Relaxed structures from a DFT study of vanadium (V, which isn't a vacancy) on Si's site in Si (Fd-3m)

They can include metastable forms and reference structures, such as a clean host or a free molecule. Learned potentials proposed many of the starting structures, and made any amorphous part.

A periodic cell (Si255V, net moment 1 μB), relaxed in r2SCAN:
256
Lattice="-10.8885 10.8885 10.8885 10.8885 -10.8885 10.8885 10.8885 10.8885 -10.8885" pbc="T T T"
Si 9.526 9.527 -9.526
Si 10.888 8.166 -8.167
Si 9.526 6.805 -6.806
Si 5.441 5.442 -5.442
Si 8.163 8.165 -5.447
Si 13.61 8.165 -5.447
Si 10.887 10.888 -5.447
Si 4.082 4.097 -4.062
Si 9.525 4.083 -4.083
Si 6.804 6.804 -4.083
Si 12.248 6.802 -4.088
Si 4.082 9.527 -4.083
Si 9.524 9.526 -4.088
Si 6.798 12.25 -4.091
Si 4.083 14.972 -4.081
Si 5.445 2.723 -2.715
Si 10.888 2.722 -2.722
Si 16.332 2.722 -2.722
Si 8.166 5.444 -2.721
Si 13.608 5.434 -2.735
Si 2.719 5.455 -2.709
Si 5.443 8.166 -2.722
Si 10.886 8.164 -2.729
Si 2.721 10.889 -2.722
Si 8.155 10.886 -2.735
Si 5.444 13.61 -2.722
Si 2.724 16.322 -2.709
Si 4.083 1.362 -1.356
Si 9.534 1.362 -1.353
Si 14.97 1.361 -1.361
Si 1.359 4.086 -1.356
Si 6.806 4.085 -1.357
Si 12.249 4.083 -1.363
Si 4.083 6.812 -1.353
Si 9.528 6.806 -1.362
Si 14.97 6.791 -1.382
Si 1.36 9.528 -1.361
Si 6.805 9.527 -1.363
Si 12.247 9.525 -1.373
Si 4.083 12.249 -1.361
Si 9.513 12.249 -1.382
Si 1.36 14.965 -1.353
Si -0.002 0 0.003
Si 5.445 0 0.003
Si 10.892 -0.001 0.004
Si 16.328 0.001 0.004
Si 2.721 2.723 0.003
Si 8.167 2.723 0.003
Si 13.61 2.723 -0.001
Si -0.002 5.447 0.003
Si 5.444 5.446 0.003
Si 10.889 5.445 0
Si 13.607 8.149 -0.028
Si 2.721 8.171 0.005
Si 8.167 8.167 0
Si 5.445 10.888 -0.001
Si 10.87 10.886 -0.028
Si 2.722 13.606 0.004
Si -0.001 16.331 0.003
Si 4.083 -1.361 1.362
Si 9.529 -1.362 1.363
Si 14.969 -1.362 1.363
Si 1.36 1.361 1.362
Si 6.806 1.361 1.362
Si 12.251 1.362 1.363
Si 17.691 1.362 1.363
Si -1.362 4.084 1.362
Si 4.083 4.084 1.362
Si 9.528 4.084 1.362
Si 14.97 4.085 1.36
Si 1.36 6.807 1.363
Si 6.806 6.807 1.362
Si 12.253 6.806 1.358
Si 4.084 9.53 1.363
Si 9.528 9.532 1.358
Si 1.359 12.247 1.363
Si 6.806 12.249 1.36
Si -1.363 14.97 1.362
Si 4.083 14.969 1.363
Si 1.36 17.693 1.362
Si 5.444 -2.722 2.723
Si 10.89 -2.724 2.722
Si 16.33 -2.724 2.722
Si 2.721 0 2.722
Si 8.167 0 2.722
Si 13.61 0 2.722
Si 19.052 0 2.722
Si -0.001 2.722 2.723
Si 5.444 2.722 2.722
Si 10.889 2.724 2.722
Si 16.33 2.724 2.722
Si -2.723 5.444 2.723
Si 2.721 5.446 2.722
Si 8.165 5.444 2.721
Si 13.61 5.445 2.722
Si -0.002 8.168 2.722
Si 5.445 8.168 2.722
Si 10.888 8.166 2.715
Si -2.724 10.889 2.722
Si 2.722 10.888 2.722
Si 8.167 10.888 2.722
Si -0.002 13.609 2.722
Si 5.445 13.609 2.722
Si -2.722 16.333 2.721
Si 2.722 16.331 2.722
Si 9.528 -4.084 4.083
Si 14.97 -4.085 4.085
Si 1.36 -1.361 4.082
Si 6.806 -1.361 4.082
Si 12.251 -1.362 4.082
Si 17.691 -1.362 4.082
Si -1.363 1.361 4.082
Si 4.083 1.361 4.082
Si 9.529 1.362 4.082
Si 14.969 1.362 4.082
Si 1.36 4.084 4.082
Si 6.805 4.084 4.082
Si 12.249 4.085 4.084
Si -1.363 6.807 4.083
Si 4.083 6.807 4.082
Si 9.527 6.805 4.082
Si 14.967 6.806 4.086
Si -4.084 9.532 4.086
Si 1.359 9.53 4.082
Si 6.806 9.528 4.084
Si 12.212 9.491 4.149
Si -1.363 12.249 4.085
Si 4.084 12.247 4.082
Si 9.528 12.245 4.086
Si -4.083 14.972 4.082
Si 1.36 14.969 4.082
Si 10.889 -5.445 5.445
Si 8.167 -2.723 5.442
Si 13.61 -2.723 5.445
Si 5.445 0 5.442
Si 10.892 0.001 5.44
Si 16.327 -0.001 5.44
Si -2.725 2.723 5.442
Si 2.722 2.723 5.442
Si 8.168 2.724 5.442
Si 13.61 2.723 5.445
Si -5.446 5.445 5.445
Si -0.001 5.446 5.442
Si 5.445 5.447 5.442
Si 10.89 5.447 5.446
Si -2.724 8.168 5.445
Si 2.722 8.171 5.44
Si 8.168 8.169 5.446
Si -0.002 10.888 5.445
Si 5.445 10.889 5.445
Si -2.725 13.608 5.446
Si 2.721 13.606 5.44
Si -0.002 16.33 5.442
Si 13.613 8.149 5.472
Si -5.427 10.886 5.472
Si 10.87 10.891 5.472
Si 9.528 -6.806 6.806
Si 6.806 -4.085 6.802
Si 12.249 -4.083 6.808
Si 4.083 -1.362 6.801
Si 9.534 -1.362 6.798
Si 1.36 1.361 6.801
Si 6.807 1.362 6.8
Si 12.25 1.361 6.805
Si -1.363 4.085 6.802
Si 4.084 4.086 6.8
Si 9.527 4.085 6.805
Si -4.085 6.806 6.806
Si 1.36 6.812 6.798
Si 6.806 6.806 6.805
Si 12.25 6.792 6.826
Si -6.804 9.526 6.817
Si -1.362 9.527 6.808
Si 4.083 9.528 6.805
Si 9.513 9.528 6.826
Si -4.07 12.249 6.826
Si 1.36 12.249 6.805
Si 6.805 12.25 6.807
Si 4.083 14.965 6.798
Si 10.886 -8.164 8.174
Si 8.166 -5.444 8.166
Si 5.445 -2.723 8.16
Si 10.888 -2.722 8.167
Si 2.721 0 8.16
Si 8.176 0.002 8.153
Si -0.002 2.723 8.16
Si 5.446 2.724 8.16
Si 10.888 2.723 8.166
Si -2.723 5.444 8.166
Si 8.166 5.444 8.167
Si 2.724 5.455 8.153
Si -5.443 8.164 8.173
Si 0 8.166 8.167
Si 5.444 8.167 8.166
Si 10.887 8.165 8.173
Si -8.167 10.889 8.173
Si -2.712 10.886 8.18
Si 2.722 10.888 8.167
Si 8.155 10.89 8.18
Si 9.524 -9.526 9.533
Si 6.804 -6.804 9.528
Si 9.525 -4.083 9.528
Si 6.818 -1.36 9.507
Si 4.085 1.363 9.516
Si 9.527 1.361 9.526
Si -4.082 4.083 9.528
Si 1.361 4.097 9.507
Si 6.804 4.082 9.527
Si -6.805 6.803 9.533
Si -1.361 6.804 9.528
Si 4.083 6.805 9.526
Si 9.525 6.804 9.531
Si -9.528 9.527 9.532
Si -4.081 9.526 9.533
Si 1.361 9.527 9.528
Si 6.798 9.527 9.535
Si 8.163 -8.165 10.891
Si 5.441 -5.442 10.887
Si 8.163 -2.72 10.887
Si 5.461 0.003 10.861
Si 10.887 0 10.888
Si -2.72 2.72 10.887
Si 2.725 2.74 10.861
Si 8.165 2.721 10.888
Si -5.443 5.442 10.891
Si 0.002 5.442 10.887
Si 5.443 5.443 10.888
Si -8.167 8.165 10.891
Si -2.72 8.165 10.891
Si 2.722 8.165 10.888
Si 8.164 8.166 10.891
Si 4.12 -1.398 12.184
Si 9.525 -1.36 12.249
Si 1.323 1.398 12.184
Si 6.804 1.357 12.247
Si 4.078 4.082 12.247
Si 1.361 6.804 12.249
Si 6.805 -4.084 12.251
Si -1.362 4.083 12.251
Si -4.083 6.805 12.251
Si 6.803 6.804 12.25
Si 5.444 -2.722 13.618
V 2.722 0 13.61
Si -0.001 2.722 13.618
Si 5.444 2.722 13.604
Si -2.723 5.444 13.612
Si 2.722 5.443 13.611
Si 6.803 -6.804 14.971
Si 4.12 1.398 15.037
Si -4.082 4.081 14.972
Si 1.365 4.082 14.975
Si -6.806 6.804 14.971
Si -2.721 2.721 16.333
Si -5.444 5.442 16.33
Si 2.719 2.74 16.36
Si 1.359 1.363 17.705

A periodic cell (Si255V, charge -1, net moment 2 μB), relaxed in r2SCAN:
256
Lattice="-10.8885 10.8885 10.8885 10.8885 -10.8885 10.8885 10.8885 10.8885 -10.8885" pbc="T T T"
Si 9.527 9.528 -9.528
Si 10.893 8.172 -8.166
Si 8.166 10.888 -8.166
Si 9.535 6.813 -6.806
Si 6.804 9.527 -6.806
Si 5.445 5.442 -5.443
Si 10.889 5.445 -5.444
Si 8.167 8.167 -5.444
Si 4.077 4.098 -4.068
Si 9.527 4.083 -4.083
Si 6.804 6.805 -4.083
Si 12.248 6.805 -4.082
Si 4.082 9.527 -4.084
Si 9.526 9.527 -4.082
Si 6.797 12.249 -4.091
Si 4.083 14.972 -4.082
Si 5.445 2.723 -2.724
Si 10.889 2.722 -2.721
Si 16.332 2.721 -2.723
Si 8.167 5.446 -2.72
Si 13.611 5.432 -2.734
Si 2.723 5.456 -2.71
Si 5.444 8.167 -2.721
Si 10.891 8.17 -2.719
Si 2.721 10.888 -2.722
Si 8.154 10.89 -2.734
Si 5.443 13.611 -2.723
Si 2.72 16.321 -2.71
Si 9.535 1.36 -1.353
Si 14.97 1.362 -1.36
Si 1.36 4.084 -1.362
Si 6.804 4.083 -1.361
Si 12.248 4.084 -1.362
Si 4.082 6.813 -1.353
Si 9.529 6.807 -1.359
Si 14.965 6.79 -1.376
Si 1.36 9.528 -1.36
Si 6.806 9.527 -1.362
Si 4.083 12.249 -1.36
Si 9.512 12.244 -1.376
Si 1.361 14.964 -1.353
Si 5.443 0 -0.002
Si 10.893 0 0.006
Si 16.327 0 0.006
Si 2.722 2.722 -0.002
Si 8.167 2.722 0.001
Si 13.61 2.724 0.001
Si 0 5.443 0
Si 5.444 5.445 0.001
Si 10.891 5.447 0.004
Si 2.721 8.172 0.006
Si 8.169 8.17 0.004
Si 13.621 8.152 -0.014
Si -0.003 10.888 0.001
Si 5.446 10.889 0.001
Si 10.874 10.899 -0.014
Si 2.722 13.605 0.006
Si -0.001 16.332 0.001
Si 4.08 -1.359 1.36
Si 9.527 -1.362 1.362
Si 14.969 -1.363 1.364
Si 1.363 1.359 1.36
Si 6.804 1.36 1.361
Si 12.251 1.363 1.364
Si 17.692 1.362 1.362
Si -1.354 4.075 1.362
Si 4.082 4.082 1.361
Si 9.526 4.084 1.361
Si 14.971 4.087 1.361
Si 1.36 6.806 1.362
Si 6.806 6.804 1.361
Si 12.25 6.812 1.362
Si 4.084 9.53 1.364
Si 9.534 9.528 1.362
Si 1.359 12.247 1.364
Si 6.808 12.249 1.361
Si -1.362 14.972 1.361
Si 4.083 14.971 1.362
Si 1.361 17.694 1.36
Si 5.438 -2.717 2.723
Si 16.332 -2.724 2.723
Si 2.721 0 2.722
Si 8.166 0 2.722
Si 13.61 0 2.722
Si 0.005 2.717 2.723
Si 5.438 2.717 2.722
Si 10.888 2.724 2.723
Si 16.332 2.724 2.722
Si -2.711 5.432 2.721
Si 2.721 5.444 2.722
Si 8.154 5.432 2.724
Si 13.61 5.449 2.722
Si -0.003 8.167 2.722
Si 5.446 8.167 2.723
Si 10.874 8.152 2.733
Si 2.722 10.888 2.722
Si 8.171 10.888 2.722
Si -0.003 13.61 2.723
Si 5.446 13.61 2.722
Si -2.711 16.345 2.724
Si 2.722 16.333 2.722
Si 4.082 -4.083 4.084
Si 9.526 -4.084 4.084
Si 1.363 -1.359 4.085
Si 6.804 -1.36 4.084
Si 12.251 -1.363 4.081
Si -1.361 1.36 4.084
Si 4.08 1.359 4.085
Si 9.527 1.362 4.083
Si 14.969 1.363 4.081
Si -4.083 4.084 4.084
Si 1.361 4.082 4.084
Si 6.797 4.075 4.083
Si 12.249 4.087 4.083
Si -1.363 6.804 4.084
Si 4.083 6.806 4.083
Si 9.512 6.79 4.077
Si 1.359 9.53 4.081
Si 6.808 9.528 4.083
Si 12.205 9.484 4.127
Si -1.365 12.249 4.083
Si 4.084 12.247 4.081
Si -4.069 14.986 4.078
Si 1.36 14.971 4.083
Si 5.444 -5.445 5.444
Si 2.722 -2.722 5.447
Si 8.167 -2.722 5.444
Si 13.61 -2.724 5.444
Si 0 0 5.447
Si 5.443 -0.001 5.447
Si 10.893 0 5.439
Si 16.327 0 5.439
Si -2.724 2.722 5.444
Si 2.721 2.722 5.447
Si 8.165 2.721 5.445
Si 13.61 2.724 5.444
Si -0.001 5.445 5.444
Si 5.443 5.443 5.445
Si 10.887 5.446 5.446
Si -2.726 8.17 5.441
Si 2.722 8.172 5.439
Si 8.168 8.165 5.446
Si -0.003 10.889 5.444
Si 5.446 10.888 5.444
Si -2.725 13.612 5.446
Si 2.721 13.605 5.439
Si 13.599 8.152 5.458
Si -5.431 10.899 5.458
Si 10.874 10.878 5.458
Si 6.804 -4.083 6.806
Si 12.248 -4.084 6.806
Si 4.082 -1.361 6.809
Si 9.535 -1.361 6.798
Si 1.361 1.361 6.809
Si 6.805 1.361 6.807
Si 12.25 1.362 6.805
Si -1.362 4.083 6.806
Si 4.083 4.084 6.806
Si 9.527 4.083 6.805
Si -4.086 6.807 6.804
Si 1.361 6.813 6.798
Si 6.805 6.805 6.805
Si 12.255 6.79 6.82
Si -1.363 9.527 6.806
Si 4.083 9.528 6.805
Si 9.512 9.533 6.82
Si -4.069 12.244 6.82
Si 1.36 12.249 6.805
Si 6.806 12.25 6.806
Si 4.082 14.964 6.798
Si 8.167 -5.446 8.165
Si 5.445 -2.723 8.169
Si 10.889 -2.722 8.166
Si 2.721 0 8.172
Si 8.178 -0.001 8.155
Si -0.002 2.723 8.169
Si 5.44 2.719 8.17
Si 10.888 2.721 8.168
Si -2.724 5.446 8.165
Si 8.164 5.442 8.168
Si 2.72 5.456 8.155
Si -5.448 8.17 8.163
Si -0.001 8.167 8.166
Si 5.443 8.166 8.168
Si 10.887 8.165 8.165
Si -2.711 10.89 8.179
Si 2.721 10.888 8.167
Si 8.154 10.887 8.179
Si 9.526 -9.527 9.527
Si 6.804 -6.805 9.528
Si 9.526 -4.083 9.528
Si 1.361 -1.36 9.535
Si 6.819 -1.355 9.513
Si 4.082 1.36 9.535
Si 9.526 1.362 9.527
Si -4.084 4.083 9.528
Si 1.366 4.098 9.513
Si 6.803 4.081 9.53
Si -6.805 6.805 9.527
Si -1.361 6.805 9.528
Si 4.083 6.804 9.527
Si 9.527 6.805 9.527
Si -4.083 9.527 9.527
Si 1.361 9.527 9.528
Si 6.797 9.528 9.536
Si -6.806 12.249 9.524
Si 8.167 -8.167 10.888
Si 5.445 -5.442 10.888
Si 8.164 -2.723 10.888
Si 5.458 -0.011 10.875
Si -2.721 2.723 10.888
Si 2.711 2.736 10.875
Si 8.163 2.719 10.892
Si -5.446 5.445 10.888
Si -0.002 5.442 10.888
Si 5.44 5.441 10.892
Si -8.167 8.167 10.887
Si -2.724 8.167 10.889
Si 2.721 8.164 10.889
Si 8.165 8.166 10.89
Si 4.126 -1.405 12.206
Si 1.317 1.405 12.206
Si 6.805 6.804 12.249
Si 6.819 -4.098 12.256
Si 9.523 -1.361 12.25
Si 6.798 1.36 12.251
Si -1.376 4.098 12.256
Si 4.082 4.076 12.251
Si -4.092 6.813 12.25
Si 1.361 6.802 12.25
Si 5.458 -2.736 13.6
V 2.721 0 13.611
Si 8.161 0 13.611
Si -0.015 2.736 13.6
Si 5.458 2.736 13.622
Si 2.722 5.439 13.611
Si -2.735 5.456 13.61
Si 0 8.164 13.611
Si 4.082 -4.076 14.971
Si 6.798 -1.36 14.971
Si -1.355 1.36 14.971
Si 4.126 1.405 15.016
Si -4.083 4.084 14.972
Si 1.361 4.076 14.971
Si 4.082 6.802 14.972
Si 5.44 -5.441 16.329
Si -2.72 2.718 16.329
Si 2.732 2.736 16.347
Si 0.003 5.441 16.329
Si 4.082 -1.36 17.687
Si 1.361 1.36 17.687
Si -1.36 4.081 17.692
Si 2.722 0 19.05
Si 0.003 2.718 19.052
Si 1.361 -1.361 20.413
Si 0 0 21.775
